Relaxed point defects in KNdCuO3 (C2/m)

Each is one defect in a periodic cell, named by the atoms that it adds and removes. Nearby atoms may have rearranged, and its site needn't be the most stable one. Unless it was free, the lattice is the bulk crystal's, which may come from another functional.

One interstitial O atom (Cu4K4Nd4O13, net moment 2 μB), relaxed in r2SCAN with the lattice free:
25
Lattice="-6.5082 1.9345 0.0764 0.0004 -7.737 -0.0035 -2.0015 -3.8654 7.3129" pbc="T T T"
O -0.002 -5.804 -0.002
K -4.812 -5.774 0.506
K -4.799 -1.978 0.501
O -2.314 -1.932 1.676
O -2.4 -5.804 1.755
Cu -6.958 -3.867 1.953
Cu -6.993 0.001 2.178
O -7.041 -5.861 2.305
O -7.029 -1.873 2.288
O -5.165 -7.733 2.718
O -5.139 -3.873 2.811
Nd -2.803 -7.743 3.094
Nd -2.802 -3.863 3.105
Nd -5.711 -5.797 4.291
Nd -5.713 -1.94 4.284
O -3.376 -1.93 4.577
O -3.349 -5.807 4.667
O -1.474 -7.679 5.08
O -1.486 -3.929 5.1
Cu -1.522 -5.804 5.21
Cu -1.556 -9.672 5.432
O -6.114 -7.736 5.629
O -6.2 -3.871 5.712
K -3.703 -7.766 6.879
K -3.715 -3.824 6.887
